Relaxed structures from a DFT study of TaF2 adsorbed on Si-terminated TaSi2(10-12)

They can include metastable forms and reference structures, such as a clean host or a free molecule. Learned potentials proposed many of the starting structures, and made any amorphous part.

A slab (F2Si60Ta28), relaxed in rev-vdW-DF2 with the first 45 atoms held:
90
Lattice="14.3049 0 0 -4.6427 10.6756 0 0 0 22.5" pbc="T T F"
Si 10.787 1.638 6
Si 6.519 2.264 6.038
Si -0.298 5.197 6
Si 9.74 5.822 6.038
Si 2.923 8.755 6
Si -1.344 9.381 6.038
Si 13.721 0.529 6.488
Si 2.636 4.087 6.488
Si 5.857 7.646 6.488
Ta 8.317 0.564 6.88
Si 4.068 1.101 6.86
Ta 11.538 4.123 6.88
Si 7.289 4.66 6.86
Ta 0.454 7.681 6.88
Si 10.509 8.218 6.86
Ta 0.257 3.004 7.31
Ta 3.478 6.563 7.31
Ta 6.698 10.121 7.31
Ta 1.67 0.107 7.74
Ta 4.891 3.665 7.74
Ta 8.112 7.224 7.74
Si 9.069 3.049 7.759
Si -2.015 6.607 7.759
Si 1.205 10.166 7.759
Si 12.182 1.921 8.132
Si 1.098 5.48 8.132
Si 4.319 9.038 8.132
Si 6.761 2.045 8.581
Si 2.493 2.671 8.62
Si 9.981 5.604 8.581
Si 5.714 6.229 8.62
Si -1.103 9.162 8.581
Si 8.935 9.788 8.62
Si 9.695 0.936 9.069
Si -1.389 4.494 9.069
Si 1.831 8.053 9.069
Si 0.042 1.508 9.442
Si 3.263 5.067 9.442
Si 6.483 8.625 9.442
Ta 4.291 0.971 9.461
Ta 7.512 4.53 9.461
Ta 10.733 8.088 9.461
Ta 10.536 3.411 9.891
Ta -0.548 6.97 9.891
Ta 2.672 10.528 9.891
Si 5.04 3.436 10.311
Ta 0.863 4.045 10.319
Si 8.245 6.989 10.312
Ta 4.077 7.634 10.311
Si -2.812 10.581 10.308
Ta 11.962 0.565 10.436
Si 8.141 2.326 10.687
Si 11.377 5.868 10.723
Si 0.315 9.451 10.707
Si 9.23 9.555 11.113
Si 12.797 3.136 11.174
Si 5.916 6.002 11.24
Si 1.702 6.634 11.162
Si 4.932 10.225 11.215
Si 2.719 2.458 11.251
Si -2.172 8.473 11.643
Si 5.631 1.361 11.725
Si 8.901 4.91 11.738
Ta 0.33 1.395 11.99
Ta 3.496 4.953 12.026
Si -0.731 5.462 12.001
Ta 6.706 8.493 12.036
Si 10.235 1.934 12.118
Si 2.535 9.05 12.204
Ta 3.311 0.228 12.398
Ta 6.55 3.785 12.383
Ta 9.739 7.365 12.398
Ta 0.049 8.008 12.841
Ta 7.881 0.921 12.854
Si 4.327 7.386 12.947
Si 1.024 3.909 13.042
Ta 11.208 4.508 12.955
Si 12.337 1.931 13.222
Si 7.343 6.208 13.239
Si 8.193 10.293 13.212
Si 4.122 2.67 13.25
Si -3.671 9.794 13.284
Si 8.836 3.318 13.642
Si 1.841 6.276 13.588
Si -2.372 7.054 13.645
Si 4.813 9.719 13.604
Si 0.978 10.419 13.625
Ta -0.534 5.595 14.565
F 12.222 4.24 14.91
F -0.14 5.748 16.416

A slab (F2Si60Ta28), relaxed in rev-vdW-DF2 with the first 45 atoms held:
90
Lattice="14.3049 0 0 -4.6427 10.6756 0 0 0 22.5" pbc="T T F"
Si 10.787 1.638 6
Si 6.519 2.264 6.038
Si -0.298 5.197 6
Si 9.74 5.822 6.038
Si 2.923 8.755 6
Si -1.344 9.381 6.038
Si 13.721 0.529 6.488
Si 2.636 4.087 6.488
Si 5.857 7.646 6.488
Ta 8.317 0.564 6.88
Si 4.068 1.101 6.86
Ta 11.538 4.123 6.88
Si 7.289 4.66 6.86
Ta 0.454 7.681 6.88
Si 10.509 8.218 6.86
Ta 0.257 3.004 7.31
Ta 3.478 6.563 7.31
Ta 6.698 10.121 7.31
Ta 1.67 0.107 7.74
Ta 4.891 3.665 7.74
Ta 8.112 7.224 7.74
Si 9.069 3.049 7.759
Si -2.015 6.607 7.759
Si 1.205 10.166 7.759
Si 12.182 1.921 8.132
Si 1.098 5.48 8.132
Si 4.319 9.038 8.132
Si 6.761 2.045 8.581
Si 2.493 2.671 8.62
Si 9.981 5.604 8.581
Si 5.714 6.229 8.62
Si -1.103 9.162 8.581
Si 8.935 9.788 8.62
Si 9.695 0.936 9.069
Si -1.389 4.494 9.069
Si 1.831 8.053 9.069
Si 0.042 1.508 9.442
Si 3.263 5.067 9.442
Si 6.483 8.625 9.442
Ta 4.291 0.971 9.461
Ta 7.512 4.53 9.461
Ta 10.733 8.088 9.461
Ta 10.536 3.411 9.891
Ta -0.548 6.97 9.891
Ta 2.672 10.528 9.891
Ta 11.946 0.521 10.314
Si 5.048 3.44 10.311
Ta 0.866 4.056 10.305
Si 8.263 6.994 10.313
Ta 4.081 7.632 10.307
Si -2.817 10.562 10.31
Si 8.177 2.328 10.702
Si 11.387 5.871 10.71
Si 0.316 9.447 10.704
Si 2.71 2.449 11.238
Si 12.782 3.082 11.157
Si 1.698 6.637 11.151
Si 9.141 9.571 11.24
Si 4.913 10.2 11.176
Si 5.917 6.013 11.263
Si 5.646 1.358 11.72
Si 8.879 4.914 11.721
Si -2.206 8.485 11.695
Ta 0.294 1.416 12.027
Ta 3.493 4.959 12.023
Si -0.724 5.457 12.035
Ta 6.725 8.524 12.032
Si 10.398 1.927 12.209
Si 2.525 9.057 12.211
Ta 3.318 0.233 12.389
Ta 6.551 3.788 12.386
Ta 9.763 7.352 12.4
Ta 7.91 0.918 12.845
Ta 0.042 8.025 12.819
Ta 11.171 4.481 12.885
Si 4.327 7.427 12.937
Si 12.22 0.229 12.957
Si 1.111 3.899 12.983
Si 4.123 2.681 13.23
Si 7.379 6.227 13.239
Si -3.732 9.8 13.234
Si 12.717 2.572 13.536
Si 8.869 3.312 13.63
Si 1.822 6.287 13.57
Si 4.924 9.802 13.588
Si 0.986 10.438 13.627
Si -2.34 6.897 13.689
Ta -0.473 5.397 14.695
F -0.501 3.933 15.91
F -0.154 6.584 16.142

A slab (F2Si60Ta28), relaxed in rev-vdW-DF2 with the first 45 atoms held:
90
Lattice="14.3049 0 0 -4.6427 10.6756 0 0 0 22.5" pbc="T T F"
Si 10.787 1.638 6
Si 6.519 2.264 6.038
Si -0.298 5.197 6
Si 9.74 5.822 6.038
Si 2.923 8.755 6
Si -1.344 9.381 6.038
Si 13.721 0.529 6.488
Si 2.636 4.087 6.488
Si 5.857 7.646 6.488
Ta 8.317 0.564 6.88
Si 4.068 1.101 6.86
Ta 11.538 4.123 6.88
Si 7.289 4.66 6.86
Ta 0.454 7.681 6.88
Si 10.509 8.218 6.86
Ta 0.257 3.004 7.31
Ta 3.478 6.563 7.31
Ta 6.698 10.121 7.31
Ta 1.67 0.107 7.74
Ta 4.891 3.665 7.74
Ta 8.112 7.224 7.74
Si 9.069 3.049 7.759
Si -2.015 6.607 7.759
Si 1.205 10.166 7.759
Si 12.182 1.921 8.132
Si 1.098 5.48 8.132
Si 4.319 9.038 8.132
Si 6.761 2.045 8.581
Si 2.493 2.671 8.62
Si 9.981 5.604 8.581
Si 5.714 6.229 8.62
Si -1.103 9.162 8.581
Si 8.935 9.788 8.62
Si 9.695 0.936 9.069
Si -1.389 4.494 9.069
Si 1.831 8.053 9.069
Si 0.042 1.508 9.442
Si 3.263 5.067 9.442
Si 6.483 8.625 9.442
Ta 4.291 0.971 9.461
Ta 7.512 4.53 9.461
Ta 10.733 8.088 9.461
Ta 10.536 3.411 9.891
Ta -0.548 6.97 9.891
Ta 2.672 10.528 9.891
Ta 11.951 0.5 10.312
Si 5.037 3.437 10.309
Ta 0.859 4.079 10.313
Si 8.275 7.006 10.3
Ta 4.087 7.651 10.324
Si -2.817 10.557 10.309
Si 8.157 2.311 10.718
Si 11.411 5.886 10.714
Si 0.319 9.441 10.702
Si 12.782 3.081 11.176
Si 1.698 6.652 11.182
Si 9.159 9.566 11.235
Si 4.898 10.192 11.181
Si 2.694 2.458 11.259
Si 5.921 6.02 11.252
Si 5.681 1.35 11.712
Si 8.902 4.932 11.659
Si -2.216 8.472 11.716
Ta 0.264 1.397 12.029
Si 10.335 1.909 11.985
Ta 3.506 4.967 12.035
Ta 6.755 8.536 11.998
Si -0.685 5.492 12.217
Si 2.547 9.04 12.261
Ta 3.337 0.228 12.375
Ta 6.54 3.801 12.394
Ta 9.767 7.348 12.388
Ta 0.04 8.037 12.849
Si 1.124 3.85 12.95
Ta 11.13 4.44 12.853
Si 12.148 0.343 13.01
Ta 7.952 0.981 12.988
Si 4.354 7.42 12.964
Si 4.16 2.66 13.237
Si 7.405 6.238 13.213
Si -3.727 9.794 13.228
Si 12.873 2.707 13.608
Si 1.684 6.232 13.595
Si -2.228 6.87 13.628
Si 5.175 9.823 13.591
Si 0.968 10.426 13.618
Si 8.76 3.545 13.662
Ta 10.329 1.705 14.568
F 8.401 1.114 15.157
F 10.821 1.75 16.405

A slab (F2Si60Ta28), relaxed in rev-vdW-DF2 with the first 45 atoms held:
90
Lattice="14.3049 0 0 -4.6427 10.6756 0 0 0 22.5" pbc="T T F"
Si 10.787 1.638 6
Si 6.519 2.264 6.038
Si -0.298 5.197 6
Si 9.74 5.822 6.038
Si 2.923 8.755 6
Si -1.344 9.381 6.038
Si 13.721 0.529 6.488
Si 2.636 4.087 6.488
Si 5.857 7.646 6.488
Ta 8.317 0.564 6.88
Si 4.068 1.101 6.86
Ta 11.538 4.123 6.88
Si 7.289 4.66 6.86
Ta 0.454 7.681 6.88
Si 10.509 8.218 6.86
Ta 0.257 3.004 7.31
Ta 3.478 6.563 7.31
Ta 6.698 10.121 7.31
Ta 1.67 0.107 7.74
Ta 4.891 3.665 7.74
Ta 8.112 7.224 7.74
Si 9.069 3.049 7.759
Si -2.015 6.607 7.759
Si 1.205 10.166 7.759
Si 12.182 1.921 8.132
Si 1.098 5.48 8.132
Si 4.319 9.038 8.132
Si 6.761 2.045 8.581
Si 2.493 2.671 8.62
Si 9.981 5.604 8.581
Si 5.714 6.229 8.62
Si -1.103 9.162 8.581
Si 8.935 9.788 8.62
Si 9.695 0.936 9.069
Si -1.389 4.494 9.069
Si 1.831 8.053 9.069
Si 0.042 1.508 9.442
Si 3.263 5.067 9.442
Si 6.483 8.625 9.442
Ta 4.291 0.971 9.461
Ta 7.512 4.53 9.461
Ta 10.733 8.088 9.461
Ta 10.536 3.411 9.891
Ta -0.548 6.97 9.891
Ta 2.672 10.528 9.891
Ta 11.949 0.498 10.313
Si 5.032 3.436 10.3
Ta 0.858 4.076 10.314
Si 8.271 7.004 10.312
Ta 4.083 7.644 10.317
Si -2.812 10.555 10.302
Si 8.166 2.311 10.703
Si 11.403 5.886 10.728
Si 0.315 9.443 10.696
Si 12.782 3.083 11.152
Si 5.919 6.029 11.242
Si 1.693 6.64 11.171
Si 9.153 9.563 11.239
Si 4.918 10.202 11.175
Si 2.701 2.455 11.252
Si 5.658 1.354 11.712
Si 8.896 4.919 11.706
Si -2.211 8.477 11.702
Ta 0.287 1.386 11.997
Si 10.352 1.917 12.015
Ta 3.507 4.966 12.033
Ta 6.743 8.545 12.028
Si -0.689 5.502 12.232
Si 2.541 9.041 12.217
Ta 3.331 0.229 12.379
Ta 6.519 3.803 12.371
Ta 9.765 7.351 12.396
Ta 0.044 8.043 12.848
Ta 7.945 0.907 12.873
Si 1.125 3.881 12.943
Ta 11.142 4.452 12.926
Si 12.146 0.371 13.004
Si 4.356 7.381 12.955
Si 4.158 2.66 13.236
Si 7.371 6.246 13.226
Si -3.722 9.795 13.221
Si 13.033 2.698 13.546
Si 1.733 6.285 13.587
Si -2.222 6.931 13.631
Si 4.933 9.752 13.581
Si 0.998 10.431 13.62
Si 8.631 3.295 13.661
Ta 10.653 2.05 14.605
F 11.068 4.007 15.16
F 10.768 1.319 16.35

A slab (F2Si60Ta28), relaxed in rev-vdW-DF2 with the first 45 atoms held:
90
Lattice="14.3049 0 0 -4.6427 10.6756 0 0 0 22.5" pbc="T T F"
Si 10.787 1.638 6
Si 6.519 2.264 6.038
Si -0.298 5.197 6
Si 9.74 5.822 6.038
Si 2.923 8.755 6
Si -1.344 9.381 6.038
Si 13.721 0.529 6.488
Si 2.636 4.087 6.488
Si 5.857 7.646 6.488
Ta 8.317 0.564 6.88
Si 4.068 1.101 6.86
Ta 11.538 4.123 6.88
Si 7.289 4.66 6.86
Ta 0.454 7.681 6.88
Si 10.509 8.218 6.86
Ta 0.257 3.004 7.31
Ta 3.478 6.563 7.31
Ta 6.698 10.121 7.31
Ta 1.67 0.107 7.74
Ta 4.891 3.665 7.74
Ta 8.112 7.224 7.74
Si 9.069 3.049 7.759
Si -2.015 6.607 7.759
Si 1.205 10.166 7.759
Si 12.182 1.921 8.132
Si 1.098 5.48 8.132
Si 4.319 9.038 8.132
Si 6.761 2.045 8.581
Si 2.493 2.671 8.62
Si 9.981 5.604 8.581
Si 5.714 6.229 8.62
Si -1.103 9.162 8.581
Si 8.935 9.788 8.62
Si 9.695 0.936 9.069
Si -1.389 4.494 9.069
Si 1.831 8.053 9.069
Si 0.042 1.508 9.442
Si 3.263 5.067 9.442
Si 6.483 8.625 9.442
Ta 4.291 0.971 9.461
Ta 7.512 4.53 9.461
Ta 10.733 8.088 9.461
Ta 10.536 3.411 9.891
Ta -0.548 6.97 9.891
Ta 2.672 10.528 9.891
Ta 11.945 0.505 10.322
Si 5.042 3.438 10.314
Ta 0.862 4.067 10.298
Si 8.259 6.994 10.303
Ta 4.07 7.627 10.293
Si -2.791 10.591 10.345
Si 8.178 2.321 10.686
Si 11.407 5.871 10.695
Si 0.314 9.434 10.704
Si 9.192 9.562 11.092
Si 12.782 3.059 11.177
Si 1.68 6.644 11.178
Si 4.917 10.164 11.156
Si 2.671 2.459 11.281
Si 5.916 6.03 11.274
Si -2.203 8.51 11.63
Si 5.677 1.335 11.7
Si 8.87 4.912 11.702
Ta 0.249 1.369 12.022
Ta 3.502 4.988 12.03
Ta 6.773 8.521 12.054
Si 10.337 1.939 12.151
Si -0.686 5.486 12.194
Si 2.536 9.014 12.196
Ta 3.39 0.256 12.436
Ta 6.565 3.791 12.37
Ta 9.766 7.321 12.38
Ta 7.926 0.901 12.825
Ta 11.124 4.423 12.803
Si 4.378 7.418 12.937
Ta 0.005 8.052 12.884
Si 12.118 0.334 12.993
Si 1.094 3.796 12.951
Si 4.242 2.748 13.167
Si 7.397 6.194 13.255
Si 9.422 9.665 13.447
Si 12.735 2.63 13.602
Si 8.872 3.308 13.626
Si 1.649 6.184 13.581
Si 5.005 9.844 13.578
Si 1.102 10.396 13.64
Si -2.309 6.627 13.731
Ta -2.55 9.083 14.237
F 2.707 0.344 14.504
F -2.527 9.029 16.133
